Relaxed structures from a DFT study of the bcc Mo(110) / about 7 Å of melt-quenched MoO2 / fcc Cu(111) junction

They can include metastable forms and reference structures, such as a clean host or a free molecule. Learned potentials proposed many of the starting structures, and made any amorphous part.

The stack (Cu70Mo69O28, net moment 0.3 μB), relaxed in r2SCAN under constraints:
167
Lattice="6.7783 0 0 -0.1807 11.4159 0 0 0 40" pbc="T T F"
Mo 2.149 0.519 6.5
Mo 6.446 1.557 6.5
Mo 3.964 2.595 6.5
Mo 1.483 3.632 6.5
Mo 5.78 4.67 6.5
Mo 3.299 5.708 6.5
Mo 0.818 6.746 6.5
Mo 5.115 7.784 6.5
Mo 2.633 8.821 6.5
Mo 0.152 9.859 6.5
Mo 4.449 10.897 6.5
Mo 0 0 8.729
Mo 4.297 1.038 8.729
Mo 1.816 2.076 8.729
Mo 6.113 3.113 8.729
Mo 3.632 4.151 8.729
Mo 1.15 5.189 8.729
Mo 5.447 6.227 8.729
Mo 2.966 7.265 8.729
Mo 0.485 8.302 8.729
Mo 4.782 9.34 8.729
Mo 2.301 10.378 8.729
Mo 1.486 3.641 10.949
Mo 5.796 4.669 10.949
Mo 5.112 7.776 10.943
Mo 2.632 8.83 10.941
Mo 2.141 0.541 10.961
Mo 6.438 1.563 10.966
Mo 3.967 2.589 10.962
Mo 3.297 5.698 10.957
Mo 0.817 6.742 10.959
Mo 0.15 9.868 10.954
Mo 4.445 10.897 10.957
Mo 6.761 0.025 13.224
Mo 4.266 1.046 13.221
Mo 1.78 2.06 13.222
Mo 6.122 3.101 13.177
Mo 3.637 4.136 13.163
Mo 1.137 5.173 13.223
Mo 5.436 6.222 13.187
Mo 2.937 7.23 13.177
Mo 0.432 8.291 13.174
Mo 4.766 9.372 13.177
Mo 2.256 10.381 13.189
Mo 2.469 8.799 15.183
Mo 3.921 2.533 15.36
Mo 5.688 4.574 15.421
Mo 3.228 5.764 15.388
Mo 5.057 7.796 15.389
Mo 0.031 9.987 15.44
Mo 4.347 10.822 15.423
Mo 1.567 3.722 15.471
Mo 2.069 0.503 15.566
Mo 6.303 1.483 15.602
Mo 0.598 6.639 15.585
O 1.003 8.452 16.546
O 0.065 3.219 16.64
O 5.29 9.437 16.59
O 2.839 10.29 16.7
O 2.444 2.209 16.775
O 1.73 5.384 16.809
O 3.631 7.312 16.803
O 0.557 0.143 16.976
Mo 5.079 5.979 17.525
Mo 3.991 1.162 17.718
Mo 5.366 3.188 17.937
Mo 2.438 8.554 17.999
O 3.757 4.383 18.227
Mo 0.949 6.271 18.704
O 6.174 4.975 18.775
O 5.936 7.428 18.788
O 1.431 9.844 19.014
O 5.142 0.218 19.148
O 2.364 0.959 19.132
O 2.782 6.927 19.122
Mo 0.525 0.096 19.177
O 6.691 2.194 19.257
Mo 2.927 2.995 19.291
O 3.86 9.177 19.275
O 1.605 4.649 20.004
Mo 4.86 1.984 20.318
O 6.329 10.008 20.345
Mo 1.957 8.291 20.389
Mo 6.213 7.922 20.549
Mo 4.424 10.178 20.678
O 0.8 0.881 21.109
Mo 0.917 2.873 21.119
Mo 2.811 0.523 21.284
O 3.072 2.637 21.272
Mo 1.032 6.018 21.295
O 5.791 3.217 21.519
O 2.529 9.902 21.591
O 5.985 6.436 21.816
O 4.793 0.317 21.931
O 2.564 6.968 21.858
O 4.937 8.787 21.9
O 1.285 4.284 22.449
Cu 5.725 3.761 23.72
Cu 2.335 9.637 23.714
Cu 5.324 6.272 23.778
Cu 2.856 7.12 23.81
Cu 4.809 8.75 23.843
Cu 1.99 0.616 23.908
Cu 6.374 1.384 23.94
Cu 1.486 2.981 23.947
Cu 4.273 11.256 23.87
Cu 3.86 2.212 23.963
Cu 3.413 4.656 23.967
Cu 0.474 7.942 23.96
Cu -0.058 10.374 23.951
Cu 0.939 5.458 24.056
Cu 3.341 8.519 25.838
Cu 0.024 2.827 25.927
Cu 4.403 3.608 25.929
Cu 6.253 5.247 25.927
Cu 3.87 6.095 25.884
Cu 5.769 7.695 25.907
Cu 0.953 9.333 25.92
Cu 5.241 10.134 25.909
Cu 2.839 10.946 25.902
Cu 0.563 0.357 25.971
Cu 4.916 1.159 25.963
Cu 2.464 1.984 25.986
Cu 1.971 4.418 26.008
Cu 1.448 6.87 25.957
Cu 5.911 0.103 28.007
Cu 3.479 0.919 28.001
Cu 1.035 1.75 28.007
Cu 5.39 2.561 27.998
Cu 2.97 3.372 28.02
Cu 0.511 4.199 28.005
Cu 4.857 5.015 27.986
Cu 2.446 5.826 28.008
Cu -0.002 6.643 27.991
Cu 4.346 7.461 27.976
Cu 1.925 8.271 27.982
Cu 6.266 9.083 27.972
Cu 3.826 9.889 27.984
Cu 1.401 10.716 27.989
Cu 2.054 0.69 30.051
Cu 6.399 1.505 30.051
Cu 3.965 2.321 30.051
Cu 1.531 3.136 30.051
Cu 5.876 3.952 30.051
Cu 3.442 4.767 30.051
Cu 1.008 5.583 30.051
Cu 5.353 6.398 30.051
Cu 2.919 7.213 30.051
Cu 0.485 8.029 30.051
Cu 4.83 8.844 30.051
Cu 2.396 9.66 30.051
Cu -0.038 10.475 30.051
Cu 4.307 11.29 30.051
Cu 0.623 0.455 32.117
Cu 4.968 1.271 32.117
Cu 2.534 2.086 32.117
Cu 0.1 2.902 32.117
Cu 4.445 3.717 32.117
Cu 2.011 4.532 32.117
Cu 6.356 5.348 32.117
Cu 3.922 6.163 32.117
Cu 1.488 6.979 32.117
Cu 5.833 7.794 32.117
Cu 3.399 8.61 32.117
Cu 0.965 9.425 32.117
Cu 5.31 10.24 32.117
Cu 2.876 11.056 32.117

One of the parted halves (Mo69O28), relaxed in r2SCAN with the first 22 atoms held:
97
Lattice="6.7783 0 0 -0.1807 11.4159 0 0 0 40" pbc="T T F"
Mo 2.149 0.519 6.5
Mo 6.446 1.557 6.5
Mo 3.964 2.595 6.5
Mo 1.483 3.632 6.5
Mo 5.78 4.67 6.5
Mo 3.299 5.708 6.5
Mo 0.818 6.746 6.5
Mo 5.115 7.784 6.5
Mo 2.633 8.821 6.5
Mo 0.152 9.859 6.5
Mo 4.449 10.897 6.5
Mo 0 0 8.729
Mo 4.297 1.038 8.729
Mo 1.816 2.076 8.729
Mo 6.113 3.113 8.729
Mo 3.632 4.151 8.729
Mo 1.15 5.189 8.729
Mo 5.447 6.227 8.729
Mo 2.966 7.265 8.729
Mo 0.485 8.302 8.729
Mo 4.782 9.34 8.729
Mo 2.301 10.378 8.729
Mo 2.144 0.524 10.94
Mo 6.45 1.573 10.946
Mo 2.637 8.806 10.934
Mo 0.155 9.845 10.923
Mo 4.458 10.903 10.93
Mo 3.963 2.611 10.959
Mo 1.486 3.644 10.986
Mo 5.776 4.678 10.983
Mo 3.301 5.699 10.982
Mo 0.814 6.723 10.974
Mo 5.113 7.77 10.955
Mo 4.294 1.064 13.147
Mo 4.808 9.321 13.133
Mo 2.322 10.396 13.129
Mo 0.036 0.029 13.171
Mo 1.855 2.097 13.19
Mo 6.109 3.142 13.215
Mo 2.995 7.239 13.224
Mo 0.528 8.29 13.15
Mo 3.667 4.174 13.298
Mo 1.184 5.182 13.272
Mo 5.464 6.201 13.263
Mo 6.526 1.557 15.248
Mo 5.187 7.877 15.33
Mo 0.287 9.803 15.315
Mo 4.519 10.908 15.314
Mo 2.313 0.512 15.412
Mo 2.743 8.951 15.357
Mo 4.09 2.599 15.459
Mo 1.517 3.561 15.476
Mo 0.906 6.794 15.483
Mo 5.931 4.773 15.683
Mo 3.309 5.672 15.858
O 6.092 11.203 16.485
O 4.279 9.302 16.559
O 1.732 10.314 16.586
O 1.134 1.751 16.678
O 2.459 7.426 16.703
O -0.093 8.189 16.666
O 3.905 0.89 16.778
O 2.936 3.863 16.944
O 5.387 3.127 17.028
Mo 6.117 6.622 17.84
Mo 1.483 5.174 17.922
Mo 0.127 0.442 18.228
Mo 4.633 4.599 18.18
Mo 4.946 1.547 18.494
Mo 3.07 7.198 18.663
O 2.68 9.066 18.884
O 1.058 6.894 18.984
O 5.075 7.987 19.083
O 6.228 10.238 19.221
O 1.519 1.103 19.287
O 0.958 3.751 19.288
O 3.116 5.222 19.333
O 5.736 5.483 19.485
O 5.179 3.095 19.599
Mo 4.246 9.845 19.64
O 4.148 0.387 19.812
Mo 6.562 8.65 20.48
Mo 1.389 2.307 20.708
O 3.131 7.137 20.677
Mo 6.517 4.17 20.837
O 2.777 3.222 21.299
Mo 3.087 5.251 21.33
O 1.149 5.2 21.574
O 1.948 0.528 21.766
O 4.751 4.879 21.836
Mo 3.522 8.778 21.824
Mo 3.783 11.115 21.764
O 6.673 2.586 21.896
O 5.377 8.2 21.916
O 1.333 8.709 21.866
Mo 0.633 10.435 22.094
O 5.653 11.086 22.316

One of the parted halves (Mo69O28, net moment 3.3 μB), relaxed in r2SCAN with the first 22 atoms held:
97
Lattice="6.7783 0 0 -0.1807 11.4159 0 0 0 40" pbc="T T F"
Mo 2.149 0.519 6.5
Mo 6.446 1.557 6.5
Mo 3.964 2.595 6.5
Mo 1.483 3.632 6.5
Mo 5.78 4.67 6.5
Mo 3.299 5.708 6.5
Mo 0.818 6.746 6.5
Mo 5.115 7.784 6.5
Mo 2.633 8.821 6.5
Mo 0.152 9.859 6.5
Mo 4.449 10.897 6.5
Mo 0 0 8.729
Mo 4.297 1.038 8.729
Mo 1.816 2.076 8.729
Mo 6.113 3.113 8.729
Mo 3.632 4.151 8.729
Mo 1.15 5.189 8.729
Mo 5.447 6.227 8.729
Mo 2.966 7.265 8.729
Mo 0.485 8.302 8.729
Mo 4.782 9.34 8.729
Mo 2.301 10.378 8.729
Mo 2.145 0.523 10.942
Mo 6.45 1.572 10.947
Mo 2.638 8.806 10.935
Mo 0.155 9.844 10.924
Mo 4.458 10.903 10.931
Mo 3.965 2.609 10.958
Mo 1.485 3.644 10.985
Mo 5.777 4.679 10.98
Mo 3.301 5.698 10.978
Mo 0.814 6.725 10.973
Mo 5.113 7.772 10.956
Mo 4.809 9.32 13.139
Mo 2.325 10.395 13.133
Mo 0.038 0.028 13.175
Mo 4.298 1.062 13.15
Mo 1.857 2.096 13.19
Mo 6.112 3.139 13.211
Mo 2.992 7.241 13.223
Mo 0.529 8.29 13.155
Mo 3.668 4.175 13.286
Mo 1.186 5.183 13.27
Mo 5.463 6.202 13.258
Mo 6.534 1.555 15.256
Mo 5.186 7.876 15.336
Mo 0.292 9.813 15.325
Mo 4.527 10.904 15.325
Mo 2.315 0.51 15.416
Mo 4.09 2.599 15.448
Mo 2.744 8.943 15.371
Mo 1.516 3.559 15.462
Mo 0.893 6.805 15.482
Mo 5.93 4.767 15.659
Mo 3.303 5.678 15.819
O 6.097 11.196 16.509
O 4.277 9.305 16.576
O 1.741 10.311 16.598
O 1.143 1.746 16.691
O 2.469 7.413 16.702
O -0.093 8.197 16.668
O 3.908 0.897 16.768
O 2.945 3.868 16.913
O 5.404 3.146 17.001
Mo 1.504 5.219 17.896
Mo 6.091 6.64 17.855
Mo 0.149 0.473 18.24
Mo 4.61 4.618 18.171
Mo 4.978 1.598 18.457
Mo 3.056 7.223 18.715
O 1.044 6.904 18.97
O 2.64 9.084 18.969
O 5.109 8.061 19.087
O 1.529 1.164 19.314
O 0.991 3.778 19.277
O 3.084 5.227 19.335
O 6.275 10.308 19.313
O 5.708 5.529 19.5
O 5.201 3.115 19.579
Mo 4.262 9.887 19.597
O 4.126 0.426 19.738
Mo 6.582 8.682 20.534
Mo 1.472 2.411 20.692
Mo 6.589 4.304 20.831
O 3.231 7.161 20.774
O 2.866 3.298 21.343
Mo 3.272 5.297 21.361
O 1.097 5.335 21.495
Mo 3.924 11.256 21.716
O 2.11 0.681 21.806
O 1.434 8.846 21.833
Mo 3.591 8.925 21.806
O 0.001 2.653 21.86
O 4.956 4.875 21.9
O 5.419 8.378 22.066
Mo 0.781 10.614 22.171
O 5.706 11.256 22.309

One of the parted halves (Cu70), relaxed in r2SCAN with the first 28 atoms held:
70
Lattice="6.7783 0 0 -0.1807 11.4159 0 0 0 40" pbc="T T F"
Cu 4.074 0.779 30.318
Cu 1.641 1.594 30.318
Cu 5.985 2.41 30.318
Cu 3.551 3.225 30.318
Cu 1.118 4.04 30.318
Cu 5.462 4.856 30.318
Cu 3.029 5.671 30.318
Cu 0.595 6.487 30.318
Cu 4.939 7.302 30.318
Cu 2.506 8.118 30.318
Cu 0.072 8.933 30.318
Cu 4.417 9.748 30.318
Cu 1.983 10.564 30.318
Cu 6.327 11.379 30.318
Cu 1.161 0.198 32.383
Cu 5.505 1.014 32.383
Cu 3.071 1.829 32.383
Cu 0.638 2.644 32.383
Cu 4.982 3.46 32.383
Cu 2.549 4.275 32.383
Cu 0.115 5.091 32.383
Cu 4.459 5.906 32.383
Cu 2.026 6.721 32.383
Cu 6.37 7.537 32.383
Cu 3.937 8.352 32.383
Cu 1.503 9.168 32.383
Cu 5.847 9.983 32.383
Cu 3.414 10.799 32.383
Cu 6.566 0.065 24.164
Cu 4.134 0.882 24.167
Cu 1.7 1.695 24.164
Cu 6.046 2.511 24.159
Cu 3.608 3.327 24.163
Cu 1.177 4.143 24.163
Cu 5.519 4.959 24.156
Cu 3.085 5.775 24.163
Cu 0.652 6.589 24.162
Cu 4.998 7.406 24.161
Cu 2.565 8.22 24.167
Cu 0.132 9.036 24.167
Cu 4.476 9.851 24.166
Cu 2.043 10.665 24.166
Cu 1.218 0.303 26.207
Cu 5.561 1.118 26.206
Cu 3.127 1.936 26.206
Cu 0.692 2.749 26.203
Cu 5.038 3.565 26.201
Cu 2.603 4.381 26.206
Cu 0.169 5.195 26.202
Cu 4.514 6.01 26.202
Cu 2.08 6.826 26.207
Cu 6.425 7.641 26.205
Cu 3.994 8.456 26.208
Cu 1.559 9.272 26.209
Cu 5.904 10.089 26.207
Cu 3.469 10.903 26.208
Cu 2.646 0.542 28.264
Cu 0.212 1.358 28.263
Cu 4.556 2.173 28.261
Cu 2.121 2.988 28.262
Cu 6.466 3.803 28.26
Cu 4.033 4.617 28.261
Cu 1.598 5.434 28.262
Cu 5.943 6.248 28.261
Cu 3.51 7.063 28.261
Cu 1.075 7.88 28.264
Cu 5.421 8.695 28.263
Cu 2.987 9.51 28.264
Cu 0.552 10.327 28.263
Cu 4.898 11.142 28.263

One of the parted halves (Mo69O27), relaxed in r2SCAN with the first 22 atoms held:
96
Lattice="6.7783 0 0 -0.1807 11.4159 0 0 0 40" pbc="T T F"
Mo 2.149 0.519 6.5
Mo 6.446 1.557 6.5
Mo 3.964 2.595 6.5
Mo 1.483 3.632 6.5
Mo 5.78 4.67 6.5
Mo 3.299 5.708 6.5
Mo 0.818 6.746 6.5
Mo 5.115 7.784 6.5
Mo 2.633 8.821 6.5
Mo 0.152 9.859 6.5
Mo 4.449 10.897 6.5
Mo 0 0 8.729
Mo 4.297 1.038 8.729
Mo 1.816 2.076 8.729
Mo 6.113 3.113 8.729
Mo 3.632 4.151 8.729
Mo 1.15 5.189 8.729
Mo 5.447 6.227 8.729
Mo 2.966 7.265 8.729
Mo 0.485 8.302 8.729
Mo 4.782 9.34 8.729
Mo 2.301 10.378 8.729
Mo 5.783 4.68 10.944
Mo 2.14 0.518 10.962
Mo 6.454 1.572 10.957
Mo 3.956 2.597 10.962
Mo 1.479 3.644 10.952
Mo 3.297 5.706 10.955
Mo 0.817 6.75 10.962
Mo 5.108 7.783 10.961
Mo 2.63 8.807 10.961
Mo 0.152 9.86 10.964
Mo 4.452 10.897 10.962
Mo 4.31 1.032 13.176
Mo 1.813 2.069 13.225
Mo 6.109 3.112 13.184
Mo 3.629 4.157 13.169
Mo 1.126 5.198 13.192
Mo 5.422 6.224 13.173
Mo 2.932 7.252 13.188
Mo 0.455 8.282 13.207
Mo 4.743 9.328 13.194
Mo 2.294 10.391 13.187
Mo 6.567 11.396 13.238
Mo 2.143 0.489 15.344
Mo 0.144 9.886 15.349
Mo 6.39 1.625 15.436
Mo 3.963 2.522 15.377
Mo 1.502 3.645 15.415
Mo 5.754 4.571 15.441
Mo 3.281 5.683 15.423
Mo 0.718 6.772 15.434
Mo 5.017 7.792 15.378
Mo 2.516 8.814 15.432
Mo 4.324 10.854 15.442
O 0.66 0.17 16.703
O 4.924 1.039 16.69
O 2.472 2.432 16.745
O -0.007 3.284 16.678
O 5.412 9.428 16.685
O 2.521 8.87 17.398
Mo 5.56 6.128 17.647
O 0.502 7.143 17.631
Mo 3.433 4.06 17.678
Mo 2.495 6.883 17.657
O 2.832 11.34 17.723
O 4.243 7.354 18.362
O 1.934 5.12 18.495
Mo 5.885 8.518 18.498
Mo 1.187 0.387 18.585
O 4.397 2.592 18.606
Mo 4.431 0.698 18.844
O 0.508 9.888 18.897
O 4.805 4.927 19.007
O 6.222 0.723 19.175
Mo 2.51 9.881 19.159
O 4.59 9.944 19.224
O 1.715 1.953 19.358
O 2.217 7.822 19.762
Mo 1.551 3.847 19.898
O 6.033 7.872 20.289
Mo 4.326 3.586 20.353
O 6.466 3.315 20.567
O 4.133 1.319 20.754
O 0.925 5.575 20.976
Mo 4.033 10.84 21.001
O 2.321 10.251 21.198
Mo 2.26 7.186 21.492
Mo 2.585 4.628 21.899
Mo 6.275 4.555 22.043
O 5.348 9.869 21.98
O 3.871 7.66 22.145
Mo 5.814 8.017 22.052
O 4.425 3.84 22.381
O 0.906 7.883 22.536
O 5.866 6.149 22.78

One of the parted halves (Mo69O27, net moment 3.9 μB), relaxed in r2SCAN with the first 22 atoms held:
96
Lattice="6.7783 0 0 -0.1807 11.4159 0 0 0 40" pbc="T T F"
Mo 2.149 0.519 6.5
Mo 6.446 1.557 6.5
Mo 3.964 2.595 6.5
Mo 1.483 3.632 6.5
Mo 5.78 4.67 6.5
Mo 3.299 5.708 6.5
Mo 0.818 6.746 6.5
Mo 5.115 7.784 6.5
Mo 2.633 8.821 6.5
Mo 0.152 9.859 6.5
Mo 4.449 10.897 6.5
Mo 0 0 8.729
Mo 4.297 1.038 8.729
Mo 1.816 2.076 8.729
Mo 6.113 3.113 8.729
Mo 3.632 4.151 8.729
Mo 1.15 5.189 8.729
Mo 5.447 6.227 8.729
Mo 2.966 7.265 8.729
Mo 0.485 8.302 8.729
Mo 4.782 9.34 8.729
Mo 2.301 10.378 8.729
Mo 5.784 4.68 10.945
Mo 2.14 0.518 10.963
Mo 6.454 1.573 10.957
Mo 3.956 2.598 10.962
Mo 1.48 3.644 10.952
Mo 3.297 5.706 10.955
Mo 0.816 6.75 10.964
Mo 5.107 7.783 10.96
Mo 2.63 8.808 10.96
Mo 0.151 9.861 10.963
Mo 4.451 10.897 10.962
Mo 4.311 1.033 13.177
Mo 1.814 2.07 13.224
Mo 6.113 3.111 13.184
Mo 3.63 4.157 13.169
Mo 1.126 5.199 13.195
Mo 5.421 6.224 13.173
Mo 2.932 7.253 13.188
Mo 0.453 8.279 13.204
Mo 4.743 9.33 13.195
Mo 2.291 10.39 13.187
Mo 6.565 11.395 13.236
Mo 2.137 0.492 15.341
Mo 6.398 1.627 15.434
Mo 3.964 2.524 15.377
Mo 1.511 3.647 15.421
Mo 5.753 4.57 15.442
Mo 3.279 5.684 15.43
Mo 0.716 6.772 15.43
Mo 5.018 7.795 15.378
Mo 2.513 8.812 15.429
Mo 0.143 9.887 15.355
Mo 4.315 10.858 15.443
O 0.654 0.146 16.681
O 4.933 1.04 16.682
O -0.002 3.288 16.678
O 5.403 9.439 16.687
O 2.485 2.443 16.76
O 2.533 8.855 17.397
Mo 5.552 6.116 17.644
O 0.509 7.117 17.629
Mo 3.445 4.064 17.705
Mo 2.512 6.875 17.656
O 2.867 11.324 17.721
O 4.248 7.354 18.377
O 1.964 5.137 18.528
Mo 5.899 8.531 18.465
Mo 1.238 0.406 18.579
O 4.442 2.6 18.589
Mo 4.476 0.703 18.832
O 0.527 9.863 18.847
O 4.829 4.923 19.025
O 6.246 0.731 19.174
Mo 2.515 9.867 19.157
O 4.599 9.945 19.221
O 1.76 1.967 19.381
O 2.22 7.825 19.811
Mo 1.586 3.849 19.919
O 6.045 7.861 20.27
Mo 4.356 3.536 20.369
O 6.496 3.304 20.517
O 4.161 1.333 20.745
O 0.973 5.586 21.049
Mo 4.046 10.85 20.993
O 2.337 10.251 21.192
Mo 2.206 7.214 21.541
Mo 2.632 4.601 21.915
Mo 6.247 4.506 22.007
Mo 5.75 7.975 22.027
O 5.329 9.888 21.951
O 3.786 7.733 22.248
O 4.405 3.733 22.413
O 0.865 7.901 22.591
O 5.787 6.105 22.703

One of the parted halves (Cu70O), relaxed in r2SCAN with the first 28 atoms held:
71
Lattice="6.7783 0 0 -0.1807 11.4159 0 0 0 40" pbc="T T F"
Cu 4.893 0.035 30.534
Cu 2.459 0.851 30.534
Cu 0.025 1.666 30.534
Cu 4.37 2.481 30.534
Cu 1.936 3.297 30.534
Cu 6.281 4.112 30.534
Cu 3.847 4.928 30.534
Cu 1.413 5.743 30.534
Cu 5.758 6.559 30.534
Cu 3.324 7.374 30.534
Cu 0.89 8.189 30.534
Cu 5.235 9.005 30.534
Cu 2.801 9.82 30.534
Cu 0.367 10.636 30.534
Cu 1.028 0.616 32.6
Cu 5.373 1.431 32.6
Cu 2.939 2.247 32.6
Cu 0.505 3.062 32.6
Cu 4.85 3.878 32.6
Cu 2.416 4.693 32.6
Cu -0.018 5.508 32.6
Cu 4.327 6.324 32.6
Cu 1.893 7.139 32.6
Cu 6.238 7.955 32.6
Cu 3.804 8.77 32.6
Cu 1.37 9.585 32.6
Cu 5.715 10.401 32.6
Cu 3.281 11.216 32.6
O 3.213 11.102 23.199
Cu 2.351 0.807 24.278
Cu 2.721 9.651 24.279
Cu 4.724 11.362 24.27
Cu 6.751 1.592 24.41
Cu 4.325 2.423 24.397
Cu 1.862 3.222 24.402
Cu 6.217 4.025 24.389
Cu 3.782 4.831 24.391
Cu 1.346 5.636 24.39
Cu 5.696 6.446 24.392
Cu 3.258 7.245 24.406
Cu 0.825 8.062 24.403
Cu 5.202 8.86 24.401
Cu 0.285 10.525 24.408
Cu 0.985 0.52 26.409
Cu 5.309 1.314 26.413
Cu 2.87 2.139 26.407
Cu 0.444 2.967 26.439
Cu 4.792 3.768 26.431
Cu 2.363 4.598 26.435
Cu -0.072 5.408 26.435
Cu 4.278 6.22 26.439
Cu 1.835 7.034 26.436
Cu 6.176 7.855 26.439
Cu 3.73 8.673 26.411
Cu 1.328 9.477 26.413
Cu 5.65 10.31 26.409
Cu 3.218 11.115 26.403
Cu 6.323 0.275 28.477
Cu 3.885 1.087 28.472
Cu 1.452 1.902 28.481
Cu 5.798 2.714 28.48
Cu 3.36 3.531 28.479
Cu 0.931 4.348 28.487
Cu 5.274 5.164 28.485
Cu 2.842 5.985 28.485
Cu 0.405 6.802 28.484
Cu 4.745 7.619 28.482
Cu 2.317 8.43 28.486
Cu -0.115 9.249 28.476
Cu 4.229 10.062 28.469
Cu 1.792 10.874 28.47

One of the parted halves (Mo69O28), relaxed in r2SCAN with the first 22 atoms held:
97
Lattice="6.7783 0 0 -0.1807 11.4159 0 0 0 40" pbc="T T F"
Mo 2.149 0.519 6.5
Mo 6.446 1.557 6.5
Mo 3.964 2.595 6.5
Mo 1.483 3.632 6.5
Mo 5.78 4.67 6.5
Mo 3.299 5.708 6.5
Mo 0.818 6.746 6.5
Mo 5.115 7.784 6.5
Mo 2.633 8.821 6.5
Mo 0.152 9.859 6.5
Mo 4.449 10.897 6.5
Mo 0 0 8.729
Mo 4.297 1.038 8.729
Mo 1.816 2.076 8.729
Mo 6.113 3.113 8.729
Mo 3.632 4.151 8.729
Mo 1.15 5.189 8.729
Mo 5.447 6.227 8.729
Mo 2.966 7.265 8.729
Mo 0.485 8.302 8.729
Mo 4.782 9.34 8.729
Mo 2.301 10.378 8.729
Mo 1.485 3.64 10.946
Mo 5.797 4.669 10.946
Mo 5.111 7.777 10.944
Mo 2.631 8.832 10.945
Mo 2.14 0.538 10.963
Mo 6.438 1.56 10.966
Mo 3.967 2.588 10.962
Mo 3.297 5.699 10.955
Mo 0.816 6.744 10.957
Mo 0.15 9.867 10.957
Mo 4.446 10.896 10.96
Mo 6.767 0.021 13.233
Mo 4.268 1.04 13.219
Mo 1.781 2.059 13.218
Mo 6.123 3.104 13.173
Mo 3.637 4.137 13.155
Mo 1.139 5.178 13.217
Mo 5.429 6.224 13.182
Mo 2.935 7.232 13.18
Mo 0.431 8.292 13.183
Mo 4.766 9.37 13.186
Mo 2.26 10.379 13.199
Mo 2.47 8.789 15.208
Mo 3.925 2.544 15.343
Mo 5.68 4.592 15.412
Mo 3.228 5.776 15.393
Mo 5.043 7.791 15.407
Mo 4.357 10.813 15.429
Mo 1.57 3.737 15.456
Mo 0.04 9.958 15.456
Mo 2.076 0.493 15.582
Mo 6.315 1.47 15.588
Mo 0.586 6.646 15.551
O 0.072 3.223 16.608
O 1.02 8.407 16.584
O 5.295 9.431 16.599
O 2.837 10.275 16.696
O 2.451 2.23 16.753
O 1.711 5.406 16.774
O 3.601 7.32 16.831
O 0.566 0.163 17.016
Mo 5.064 5.995 17.561
Mo 4.028 1.188 17.655
Mo 5.364 3.249 17.874
Mo 2.432 8.57 18.055
O 3.772 4.428 18.244
O 6.188 4.979 18.778
O 5.947 7.434 18.779
Mo 0.968 6.279 18.885
O 5.217 0.209 19.03
O 1.374 9.88 18.984
O 2.324 1.003 19.053
O 6.686 2.235 19.144
Mo 0.532 0.103 19.158
O 2.813 7.006 19.248
O 3.923 9.295 19.17
Mo 2.961 2.992 19.284
O 1.615 4.57 19.99
Mo 4.895 1.889 20.26
Mo 1.896 8.377 20.44
O 6.373 10.064 20.472
Mo 6.221 7.922 20.57
Mo 4.448 10.158 20.656
Mo 2.742 0.561 21.004
O 0.765 1.044 21.09
Mo 0.873 2.993 21.102
O 3.088 2.604 21.266
O 5.798 3.198 21.312
Mo 1.032 5.972 21.385
O 2.492 10.065 21.441
O 4.62 0.425 21.718
O 4.751 8.709 21.742
O 6.107 6.532 21.926
O 2.351 7.043 21.947
O 1.166 4.171 22.423

One of the parted halves (Mo69O28, net moment 0.2 μB), relaxed in r2SCAN with the first 22 atoms held:
97
Lattice="6.7783 0 0 -0.1807 11.4159 0 0 0 40" pbc="T T F"
Mo 2.149 0.519 6.5
Mo 6.446 1.557 6.5
Mo 3.964 2.595 6.5
Mo 1.483 3.632 6.5
Mo 5.78 4.67 6.5
Mo 3.299 5.708 6.5
Mo 0.818 6.746 6.5
Mo 5.115 7.784 6.5
Mo 2.633 8.821 6.5
Mo 0.152 9.859 6.5
Mo 4.449 10.897 6.5
Mo 0 0 8.729
Mo 4.297 1.038 8.729
Mo 1.816 2.076 8.729
Mo 6.113 3.113 8.729
Mo 3.632 4.151 8.729
Mo 1.15 5.189 8.729
Mo 5.447 6.227 8.729
Mo 2.966 7.265 8.729
Mo 0.485 8.302 8.729
Mo 4.782 9.34 8.729
Mo 2.301 10.378 8.729
Mo 1.486 3.641 10.947
Mo 5.798 4.67 10.947
Mo 5.111 7.777 10.944
Mo 2.633 8.832 10.944
Mo 2.141 0.539 10.962
Mo 6.439 1.561 10.965
Mo 3.968 2.589 10.961
Mo 3.297 5.699 10.956
Mo 0.817 6.744 10.958
Mo 0.151 9.867 10.957
Mo 4.446 10.897 10.959
Mo 6.767 0.022 13.231
Mo 4.269 1.042 13.217
Mo 1.781 2.06 13.217
Mo 6.123 3.106 13.174
Mo 3.639 4.137 13.156
Mo 1.14 5.179 13.219
Mo 5.431 6.224 13.183
Mo 2.937 7.233 13.182
Mo 0.434 8.292 13.181
Mo 4.768 9.37 13.186
Mo 2.262 10.378 13.197
Mo 2.472 8.793 15.209
Mo 3.925 2.544 15.345
Mo 5.682 4.594 15.416
Mo 3.231 5.78 15.395
Mo 5.047 7.794 15.408
Mo 4.359 10.818 15.428
Mo 1.572 3.74 15.458
Mo 0.041 9.958 15.455
Mo 2.078 0.496 15.573
Mo 6.314 1.476 15.585
Mo 0.59 6.652 15.553
O 0.072 3.226 16.609
O 1.026 8.413 16.589
O 5.295 9.434 16.601
O 2.844 10.284 16.698
O 2.446 2.227 16.755
O 1.711 5.41 16.773
O 3.608 7.317 16.831
O 0.562 0.143 16.983
Mo 5.064 5.988 17.569
Mo 4.016 1.184 17.656
Mo 5.365 3.238 17.881
Mo 2.447 8.584 18.054
O 3.77 4.428 18.243
O 6.194 4.975 18.78
O 5.954 7.427 18.782
Mo 0.972 6.282 18.902
O 1.404 9.894 19.005
O 5.191 0.223 19.052
O 2.343 0.997 19.066
O 6.704 2.223 19.147
Mo 0.503 0.133 19.155
O 3.918 9.294 19.216
Mo 2.959 2.995 19.292
O 2.812 7.02 19.252
O 1.621 4.575 20.001
Mo 4.896 1.922 20.263
Mo 1.894 8.404 20.438
O 6.359 10.059 20.445
Mo 6.227 7.927 20.576
Mo 4.451 10.166 20.698
Mo 2.767 0.572 21.046
Mo 0.885 2.991 21.124
O 0.782 1.046 21.155
O 3.11 2.628 21.27
O 5.813 3.222 21.308
Mo 1.047 5.976 21.396
O 2.487 10.068 21.481
O 4.658 0.432 21.738
O 4.789 8.72 21.782
O 6.118 6.529 21.926
O 2.361 7.057 21.941
O 1.181 4.177 22.437
